Relaxed surfaces of ZnSbAlTe (P3m1)

Miller indices refer to the conventional cell with roughly a = 4.3 Å, c = 21.0 Å. A slab's termination, or an adsorbate's site, needn't be the most stable one. Unless it was free, the lattice is the bulk crystal's, which may come from another functional.

A (11-20) slab (15 Al, 15 Sb, 15 Te and 15 Zn atoms), relaxed in r2SCAN+rVV10:
60
Lattice="7.429 0 0 0 21.0042 0 0 0 22.8583" pbc="T T F"
Sb 7.328 2.65 6.757
Sb 2.373 6.138 6.766
Sb 4.821 9.666 6.756
Te 7.401 13.072 6.907
Te 2.45 16.591 6.891
Te 4.957 20.066 6.911
Zn 7.197 0.221 7.6
Al 2.172 3.607 7.584
Al 4.643 7.13 7.578
Al 7.104 10.578 7.593
Zn 2.214 14.178 7.605
Zn 4.695 17.654 7.616
Al 6.352 3.325 9.144
Al 3.873 10.377 9.146
Sb 3.84 2.472 9.248
Al 1.397 6.835 9.151
Zn 6.315 13.909 9.18
Zn 1.372 17.403 9.164
Zn 3.845 20.87 9.173
Sb 6.307 6.011 9.253
Sb 1.367 9.52 9.263
Te 3.816 13.035 9.284
Te 6.305 16.496 9.28
Te 1.342 19.992 9.274
Sb 0.067 2.517 11.429
Al 2.59 3.33 11.429
Sb 2.55 6.024 11.429
Al 5.059 6.879 11.429
Sb 5.017 9.572 11.429
Al 0.107 10.384 11.429
Te 0.078 13.045 11.429
Zn 2.573 13.954 11.429
Te 2.545 16.539 11.429
Zn 5.055 17.408 11.429
Te 5.03 19.998 11.429
Zn 0.101 20.913 11.429
Sb 3.84 2.472 13.61
Sb 6.307 6.011 13.605
Sb 1.367 9.52 13.595
Te 3.816 13.035 13.574
Te 6.305 16.496 13.579
Te 1.342 19.992 13.584
Al 6.352 3.325 13.714
Al 1.397 6.835 13.707
Al 3.873 10.377 13.713
Zn 6.315 13.909 13.679
Zn 1.372 17.403 13.695
Zn 3.845 20.87 13.685
Zn 4.695 17.654 15.242
Zn 7.197 0.221 15.258
Al 2.172 3.607 15.274
Al 4.643 7.13 15.28
Al 7.104 10.578 15.265
Zn 2.214 14.178 15.253
Te 4.957 20.066 15.947
Te 7.401 13.072 15.951
Te 2.45 16.591 15.967
Sb 7.328 2.65 16.101
Sb 2.373 6.138 16.092
Sb 4.821 9.666 16.103

A (11-21) slab (15 Al, 15 Sb, 15 Te and 15 Zn atoms), relaxed in r2SCAN+rVV10 with the first 24 atoms held:
60
Lattice="7.429 0 0 3.7145 21.1134 0 0 0 24.6837" pbc="T T F"
Te 3.714 12.801 10.342
Zn 6.191 13.706 10.434
Te 6.191 16.267 10.696
Zn 8.667 17.17 10.788
Te 8.667 19.731 11.05
Zn 3.714 20.649 11.143
Sb 7.429 2.118 11.407
Al 2.476 2.968 11.494
Sb 2.476 5.617 11.764
Al 4.953 6.47 11.851
Sb 4.953 9.12 12.122
Al 7.429 9.964 12.208
Te 7.429 12.583 12.476
Zn 2.476 13.488 12.568
Te 9.905 16.049 12.829
Zn 4.953 16.952 12.922
Te 4.953 19.513 13.183
Zn 7.429 20.431 13.277
Sb 3.714 1.9 13.54
Al 6.191 2.75 13.627
Sb 6.191 5.399 13.898
Al 1.238 6.252 13.985
Sb 8.667 8.903 14.255
Al 3.714 9.747 14.342
Sb 7.236 2.581 6.78
Sb 2.293 6.204 7.12
Sb 4.737 9.685 7.485
Al 1.952 3.614 7.674
Al 4.569 7.066 8.049
Te 7.257 13.088 8.065
Te 9.711 16.59 8.412
Al 6.989 10.521 8.457
Te 4.716 20.053 8.727
Zn 9.501 14.107 8.828
Al 6.331 3.079 9.149
Sb 3.738 2.38 9.213
Zn 4.533 17.578 9.185
Zn 6.977 20.991 9.465
Sb 6.212 5.758 9.608
Al 1.299 6.624 9.556
Al 3.796 10.147 9.929
Sb 8.708 9.292 9.983
Te 3.715 12.404 14.607
Zn 6.239 13.212 14.794
Te 6.195 15.832 14.985
Zn 8.732 16.658 15.12
Te 8.869 19.29 15.213
Al 2.055 2.942 15.302
Zn 3.954 20.581 15.422
Al 4.506 6.409 15.616
Sb 7.198 1.912 15.999
Al 6.937 9.791 15.979
Sb 2.23 5.367 16.326
Zn 9.511 13.318 16.375
Sb 4.651 8.832 16.695
Zn 4.52 16.771 16.721
Zn 6.904 19.335 16.671
Te 7.283 12.18 16.992
Te 9.727 15.66 17.358
Te 4.715 19.142 17.72

A (11-21) slab (15 Al, 15 Sb, 15 Te and 15 Zn atoms), relaxed in r2SCAN+rVV10 with the first 24 atoms held:
60
Lattice="7.429 0 0 3.7145 21.1134 0 0 0 24.6769" pbc="T T F"
Te 6.191 16.267 10.339
Zn 8.667 17.17 10.431
Te 8.667 19.731 10.692
Zn 3.714 20.649 10.786
Sb 7.429 2.118 11.05
Al 2.476 2.968 11.136
Sb 2.476 5.617 11.407
Al 4.953 6.47 11.494
Sb 4.953 9.12 11.765
Al 7.429 9.964 11.851
Te 7.429 12.583 12.118
Zn 2.476 13.488 12.211
Te 9.905 16.049 12.472
Zn 4.953 16.952 12.564
Te 4.953 19.513 12.826
Zn 7.429 20.431 12.919
Sb 3.714 1.9 13.183
Al 6.191 2.75 13.27
Sb 6.191 5.399 13.54
Al 1.238 6.252 13.628
Sb 8.667 8.903 13.898
Al 3.714 9.747 13.984
Te 3.714 12.366 14.252
Zn 6.191 13.27 14.344
Sb 2.201 6.211 6.705
Sb 4.75 9.715 7.116
Al 4.366 7.118 7.642
Te 7.331 13.056 7.654
Al 7.051 10.471 8.054
Te 9.731 16.583 8.062
Te 4.791 20.06 8.429
Zn 9.548 14.091 8.48
Sb 3.369 2.509 8.638
Zn 4.538 17.583 8.839
Al 1.38 6.553 9.118
Zn 3.322 0.009 9.199
Sb 6.187 5.884 9.189
Al 5.673 3.304 9.476
Al 3.772 10.116 9.549
Sb 8.697 9.227 9.643
Te 3.733 12.767 10.008
Zn 6.221 13.68 9.963
Te 6.215 15.853 14.607
Zn 8.736 16.675 14.798
Te 8.687 19.296 14.978
Zn 3.789 20.122 15.114
Sb 7.629 1.645 15.221
Al 4.529 6.41 15.323
Al 2.65 2.803 15.489
Al 6.984 9.809 15.647
Sb 2.236 5.377 15.986
Zn 9.535 13.335 16.024
Sb 4.677 8.851 16.337
Zn 4.603 16.797 16.38
Te 7.268 12.231 16.568
Al 5.557 1.713 16.679
Zn 7.07 20.36 16.718
Te 9.796 15.672 16.997
Te 4.857 19.149 17.332
Sb 3.373 1.613 17.872

A (11-20) slab (24 Al, 24 Sb, 24 Te and 24 Zn atoms), relaxed in r2SCAN+rVV10 with the first 24 atoms held:
96
Lattice="7.429 0 0 0 21.0042 0 0 0 29.292" pbc="T T F"
Sb 3.714 2.567 13.574
Al 6.191 3.421 13.574
Sb 6.191 6.084 13.574
Al 1.238 6.942 13.574
Sb 1.238 9.606 13.574
Al 3.714 10.454 13.574
Te 3.714 13.087 13.574
Zn 6.191 13.996 13.574
Te 6.191 16.57 13.574
Zn 1.238 17.478 13.574
Te 1.238 20.053 13.574
Zn 3.714 20.975 13.574
Sb 0 2.567 15.718
Al 2.476 3.421 15.718
Sb 2.476 6.084 15.718
Al 4.953 6.942 15.718
Sb 4.953 9.606 15.718
Al 0 10.454 15.718
Te 0 13.087 15.718
Zn 2.476 13.996 15.718
Te 2.476 16.57 15.718
Zn 4.953 17.478 15.718
Te 4.953 20.053 15.718
Zn 0 20.975 15.718
Sb 7.226 2.702 6.701
Sb 2.27 6.2 6.711
Sb 4.719 9.728 6.7
Te 7.3 13.142 6.87
Te 2.353 16.65 6.854
Te 4.858 20.126 6.874
Al 2.063 3.67 7.542
Al 4.538 7.192 7.536
Zn 7.097 0.282 7.577
Al 6.995 10.648 7.558
Zn 2.113 14.242 7.591
Zn 4.59 17.72 7.602
Al 6.242 3.389 9.078
Al 1.286 6.907 9.088
Al 3.762 10.44 9.083
Zn 6.205 13.983 9.132
Zn 1.262 17.469 9.113
Zn 3.736 20.943 9.121
Sb 3.728 2.544 9.22
Sb 6.199 6.075 9.222
Sb 1.255 9.591 9.24
Te 3.711 13.097 9.276
Te 6.197 16.567 9.276
Te 1.237 20.055 9.262
Sb 7.392 2.576 11.355
Al 2.471 3.409 11.4
Sb 2.445 6.096 11.357
Al 4.949 6.943 11.402
Sb 4.918 9.628 11.353
Al 7.423 10.459 11.41
Te 7.406 13.114 11.374
Zn 2.467 14.016 11.438
Te 2.448 16.596 11.371
Zn 4.941 17.485 11.435
Te 4.927 20.068 11.375
Zn 7.42 20.979 11.427
Sb 3.678 2.576 17.937
Al 6.186 3.409 17.892
Sb 6.16 6.096 17.935
Al 1.235 6.943 17.89
Sb 1.204 9.628 17.939
Al 3.708 10.459 17.882
Te 3.692 13.114 17.918
Zn 6.182 14.016 17.854
Te 6.162 16.596 17.921
Zn 1.226 17.485 17.857
Te 1.212 20.068 17.917
Zn 3.705 20.979 17.865
Te 7.426 13.097 20.016
Te 2.482 16.567 20.016
Te 4.951 20.055 20.03
Sb 0.014 2.544 20.072
Sb 2.484 6.075 20.07
Sb 4.969 9.591 20.052
Al 2.528 3.389 20.214
Al 5 6.907 20.204
Al 0.047 10.44 20.209
Zn 2.49 13.983 20.16
Zn 4.977 17.469 20.179
Zn 0.021 20.943 20.17
Zn 3.383 0.282 21.715
Al 5.777 3.67 21.75
Al 3.28 10.648 21.734
Zn 5.828 14.242 21.701
Zn 0.876 17.72 21.69
Al 0.823 7.192 21.756
Te 3.585 13.142 22.422
Te 6.068 16.65 22.438
Te 1.144 20.126 22.418
Sb 3.512 2.702 22.591
Sb 5.984 6.2 22.581
Sb 1.005 9.728 22.592
